Relaxed structures from a DFT study of these cases:
- solid Nb(NEt2)5; molecular crystal, 3 formula units per primitive cell
- gaseous Nb(NEt2)5; 3 formula units per primitive cell

They can include metastable forms, forms that only their symmetry keeps from distorting, and reference structures, such as a clean host or a free molecule. Many lattices were held, and may come from another functional.

The crystal (60 C, 150 H, 15 N and 3 Nb atoms), relaxed in rev-vdW-DF2 with the lattice free:
228
Lattice="9.1973 -0.0015 -0.0262 4.1477 9.1051 -0.0121 2.2831 2.1227 21.9773" pbc="T T T"
H 3.806 0.54 0.109
C 9.569 3.461 0.138
C 4.746 1.111 0.186
H 2.459 2.832 0.244
H 6.049 3.573 0.212
H 7.92 7.434 0.253
H 12.335 6.909 0.401
N 8.98 2.182 0.528
H 10.831 7.807 0.726
H 9.598 4.108 1.026
H 5.122 7.756 1.033
H 1.387 0.368 1.195
C 11.568 7.115 1.165
C 6.187 3.569 1.315
H 11.055 6.164 1.387
H 7.163 4.064 1.48
H 5.156 5.456 1.603
C 5.111 1.362 1.651
H 4.086 4.045 1.74
C 5.149 8.607 1.746
N 6.286 2.203 1.822
C 5.096 4.419 1.972
H 5.308 0.399 2.156
H 4.231 1.8 2.172
N 12.984 8.916 2.17
Nb 8.139 1.68 2.395
C 12.184 7.712 2.434
H 1.877 2.334 2.457
H 8.657 5.702 2.501
H 7.103 8.001 2.497
H 11.096 4.089 2.621
C 6.11 8.275 2.893
H 3.619 6.948 2.957
C 10.76 3.147 3.107
H 5.213 4.437 3.069
H 11.384 7.978 3.144
N 9.309 3.097 3.207
H 5.748 7.428 3.5
C 8.949 5.565 3.556
H 6.237 9.143 3.561
H 10.014 5.834 3.654
H 7.59 3.948 4.029
C 8.68 4.132 4.027
H 5.473 2.13 4.062
N 7.293 1.148 4.247
H 8.372 6.277 4.167
H 3.376 2.979 4.32
H 9.096 8.766 4.363
C 2.285 3.012 4.473
H 13.23 9.284 4.713
C 6 1.524 4.813
H 1.976 2.09 4.995
H 2.071 3.868 5.131
H 8.992 4.033 5.09
H 5.465 5.636 5.246
C 9.264 9.446 5.215
C 12.279 9.541 5.207
H 3.86 6.402 5.319
H 11.817 8.57 5.496
H 4.133 0.696 5.581
H 6.134 2.19 5.695
C 4.597 5.821 5.901
H 9.713 8.855 6.03
H 4.15 4.847 6.154
H 8.864 2.208 6.265
H 7.55 7.174 6.268
C 8.445 1.218 6.502
H 6.894 4.765 6.62
H 8.959 6.18 6.699
H 5.478 7.539 6.87
H 7.549 1.37 7.127
C 7.996 6.568 7.073
H 13.33 9.769 7.096
C 4.984 6.588 7.173
H 4.143 2.969 7.287
H 1.866 3.14 7.285
H 11.14 4.914 7.44
C 7.081 5.414 7.505
H 4.061 6.883 7.697
C 10.845 3.975 7.94
H 8.207 7.242 7.921
H 9.755 3.991 8.1
N 5.821 5.834 8.114
H 8.904 9.809 8.146
H 7.607 4.777 8.23
C 4.456 2.847 8.347
H 5.547 3.027 8.348
H 3.119 1.14 8.694
C 4.186 1.405 8.788
H 11.037 6.996 8.884
H 11.559 8.7 8.959
N 3.831 3.865 9.191
H 5.942 8.101 9.247
C 2.38 3.814 9.298
H 7.949 2.445 9.386
H 13.712 9.136 9.439
C 11.2 7.85 9.562
H 4.487 1.246 9.838
H 2.047 2.862 9.767
H 11.267 4.613 9.966
Nb 5.01 5.288 9.978
H 7.823 6.519 10.029
H 10.225 8.136 9.993
C 5.143 8.367 9.959
H 8.909 5.126 10.07
N 4.338 7.166 10.218
C 8.09 2.538 10.476
N 6.868 4.738 10.513
C 8.044 5.593 10.588
H 9.097 2.945 10.66
C 12.186 7.482 10.676
H 8.061 1.527 10.915
H 6.027 2.888 10.991
H 6.265 9.92 11.005
C 6.996 3.406 11.102
H 11.803 6.61 11.231
C 5.764 8.963 11.228
H 3.524 2.894 11.372
H 12.243 8.317 11.405
H 6.513 8.278 11.659
N 4.2 4.802 11.86
C 8.454 5.953 12.016
H 9.36 6.581 12.011
H 5.002 9.161 12
H 7.16 3.474 12.201
H 10.715 4.221 12.213
C 3.588 3.537 12.262
H 7.645 6.51 12.515
H 10.683 9.467 12.533
H 8.992 10.013 12.538
H 8.672 5.059 12.622
H 4.896 6.608 12.659
C 11.398 3.663 12.872
H 10.967 2.664 13.048
H 4.244 2.998 12.975
C 4.402 5.688 13.013
C 9.77 9.526 13.147
H 12.623 6.013 13.413
H 9.44 8.499 13.365
H 8.399 1.966 13.657
H 11.431 4.184 13.843
H 6.234 4.78 13.794
H 12.066 8.622 14.017
C 5.235 5.085 14.15
H 6.27 2.2 14.201
H 7.028 7.46 14.246
H 14.002 10.2 14.173
C 9.999 10.309 14.448
C 8.847 1.412 14.499
H 9.166 6.803 14.528
H 4.751 4.199 14.589
H 7.135 9.168 14.735
C 12.156 9.3 14.897
H 9.021 10.512 14.917
H 5.366 5.822 14.957
C 6.763 8.176 15.038
H 5.663 8.215 15.092
H 8.96 2.114 15.342
H 9.63 4.519 15.371
N 10.843 9.629 15.438
C 9.429 6.668 15.597
H 10.524 6.81 15.645
H 12.697 8.723 15.661
H 8.013 5.02 15.908
C 9.089 5.233 16.014
H 2.669 1.797 16.139
H 3.216 3.488 16.282
N 8.803 7.706 16.414
C 7.349 7.76 16.391
H 6.752 2.792 16.549
H 12.808 6.347 16.545
H 6.911 6.783 16.69
C 2.829 2.624 16.848
H 5.343 3.846 16.781
H 9.377 5.039 17.061
H 11.046 2.912 17.236
H 7.029 8.481 17.165
C 5.958 3.062 17.264
Nb 9.966 9.101 17.272
N 5.133 1.87 17.509
C 12.968 6.353 17.637
H 13.868 8.968 17.57
H 12.802 10.377 17.59
H 4.787 6.731 17.861
N 11.805 8.573 17.879
C 3.781 2.204 17.974
H 3.73 5.313 18.023
C 12.982 9.403 18.082
H 10.913 6.711 18.18
H 7.129 4.567 18.322
C 11.898 7.191 18.341
C 6.585 3.632 18.539
H 8.412 6.683 18.537
H 7.514 10.43 18.483
H 3.837 3.018 18.728
H 7.298 2.917 18.982
N 9.07 8.572 19.106
H 5.821 3.861 19.301
H 10.092 3.249 19.419
H 12.056 7.152 19.44
H 6.377 7.944 19.393
C 8.457 7.292 19.452
C 13.323 9.627 19.558
H 10.804 4.849 19.704
H 14.273 10.176 19.662
H 9.743 10.36 19.956
C 7.054 7.386 20.06
H 13.441 8.672 20.093
H 12.528 10.199 20.062
C 10.277 4.014 20.191
H 6.633 6.377 20.208
H 9.104 6.727 20.157
C 9.238 9.436 20.281
H 9.3 4.386 20.541
H 4.068 4.96 20.573
H 8.25 9.757 20.683
H 2.871 3.081 20.978
H 7.053 7.891 21.04
H 11.029 8.472 21.081
C 11.084 3.416 21.352
H 11.198 6.108 21.387
H 4.474 6.499 21.368
C 10.042 8.815 21.431
C 4.062 5.491 21.541
H 6.882 4.177 21.616
H 10.575 2.503 21.701
H 7.826 2.669 21.652
H 9.523 7.954 21.881

A free molecule (20 C, 50 H, 5 N and 1 Nb atoms), relaxed in rev-vdW-DF2:
76
pbc="F F F"
H -2.757 3.294 -0.313
H -3.429 3.218 1.334
H -2.378 4.572 0.872
H -1.43 0.546 3.674
H -3.187 0.248 3.731
H -2.576 1.903 3.53
H 3.467 -3.905 -0.222
H 2.663 -3.687 -1.791
H 1.687 -3.949 -0.324
H 2.695 0.229 -2.92
H 2.25 -0.822 -4.29
H 3.378 -1.411 -3.051
H 1.996 4.077 -0.242
H 3.506 3.326 0.314
H 1.986 3.036 1.203
H -0.153 3.191 -3.829
H 1.516 2.818 -3.351
H 0.367 1.491 -3.641
H 3.03 -0.999 3.239
H 3.117 0.731 3.634
H 3.287 0.194 1.941
H -0.078 -1.937 4.209
H -0.403 -3.531 3.497
H -1.396 -2.121 3.027
H -1.811 0.565 -3.272
H -3.588 0.427 -3.346
H -2.575 -1.024 -3.519
H -2.137 -2.983 0.919
H -2.561 -4.194 -0.32
H -3.55 -2.728 -0.133
H -0.411 3.104 0.669
H -1.114 2.944 2.275
H -2.394 -0.444 1.532
H -3.42 0.978 1.356
H 2.594 -1.767 0.633
H 3.479 -1.496 -0.865
H 0.368 -0.797 -2.739
H 1.094 -2.403 -2.743
H 2.686 2.061 -1.646
H 2.632 1.048 -0.207
H 0.112 3.595 -1.396
H -1.045 2.298 -1.696
H 0.743 0.04 3.69
H 1.009 1.182 2.377
H 0.296 -2.757 1.249
H 1.601 -2.546 2.417
H -2.799 0.728 -0.978
H -3.645 -0.814 -1.206
H -1.974 -2.628 -2.144
H -0.594 -2.806 -1.045
N -1.344 1.276 0.982
N 1.371 -1.26 -0.966
N 0.752 1.627 -0.895
N 0.652 -0.767 1.732
N -1.551 -0.95 -0.924
C -2.537 3.489 0.749
C -2.399 0.852 3.253
C 2.591 -3.456 -0.717
C 2.471 -0.808 -3.21
C 2.423 3.164 0.2
C 0.468 2.507 -3.228
C 2.754 0.008 2.887
C -0.377 -2.451 3.282
C -2.669 -0.064 -2.988
C -2.519 -3.114 -0.105
C -1.289 2.717 1.201
C -2.432 0.639 1.734
C 2.55 -1.945 -0.449
C 1.269 -1.351 -2.428
C 2.162 1.932 -0.675
C 0.027 2.549 -1.761
C 1.239 0.151 2.703
C 0.596 -2.167 2.132
C -2.724 -0.255 -1.468
C -1.616 -2.404 -1.119
Nb -0.023 -0.014 -0.014

A free molecule (20 C, 50 H, 5 N and 1 Nb atoms), relaxed in rev-vdW-DF2:
76
pbc="F F F"
H -2.375 3.559 0.496
H -3.456 2.964 1.78
H -2.24 4.203 2.154
H -2.302 -0.695 3.166
H -4.028 -0.699 2.72
H -3.282 0.779 3.361
H 3.26 0.551 -3.63
H 3.98 -0.644 -2.533
H 3.38 0.904 -1.887
H 1.475 -3.733 -1.563
H 3.162 -4.025 -1.061
H 2.823 -3.087 -2.531
H 2.503 3.606 -1.481
H 1.041 4.401 -2.1
H 1.385 2.7 -2.528
H 1.774 1.928 2.754
H 3.482 2.324 2.425
H 2.2 3.453 1.938
H 2.028 -2.636 3.075
H 2.089 -1.248 4.181
H 2.656 -1.072 2.499
H -1.531 -4.495 1.518
H -2.278 -2.872 1.47
H -1.322 -3.378 2.882
H -0.853 2.075 -3.049
H -2.554 2.265 -3.55
H -1.62 0.853 -4.091
H -2.476 -2.718 -0.899
H -2.624 -3.266 -2.59
H -3.542 -1.85 -2.03
H -0.382 2.631 1.788
H -1.488 1.979 2.993
H -2.732 -0.604 0.655
H -3.588 0.921 0.874
H 1.036 0.276 -2.666
H 1.645 -1.297 -3.178
H 2.221 -2.275 0.392
H 3.488 -1.592 -0.622
H 0.695 3.786 0.278
H -0.425 2.911 -0.767
H 3.14 2.103 -0.013
H 2.667 0.613 0.799
H -0.249 -1.544 3.44
H 0.389 -0.023 2.824
H -0.207 -3.033 0.017
H 0.743 -3.508 1.426
H -2.394 1.492 -1.164
H -3.241 0.318 -2.187
H -1.485 -1.231 -3.416
H -0.46 -2.044 -2.22
N -1.472 0.999 1.109
N 1.501 -0.994 -1.074
N 1.06 1.701 0.041
N 0.117 -1.474 1.354
N -1.305 -0.252 -1.547
C -2.428 3.292 1.564
C -3.106 -0.096 2.716
C 3.184 0.111 -2.623
C 2.479 -3.282 -1.503
C 1.441 3.447 -1.721
C 2.458 2.386 2.023
C 1.895 -1.545 3.139
C -1.387 -3.436 1.785
C -1.791 1.533 -3.242
C -2.579 -2.377 -1.94
C -1.39 2.215 1.911
C -2.755 0.306 1.277
C 1.788 -0.493 -2.424
C 2.458 -2.009 -0.646
C 0.641 2.99 -0.495
C 2.377 1.671 0.669
C 0.483 -1.119 2.722
C -0.124 -2.89 1.108
C -2.252 0.779 -1.99
C -1.4 -1.484 -2.34
Nb -0.019 -0.004 -0.023
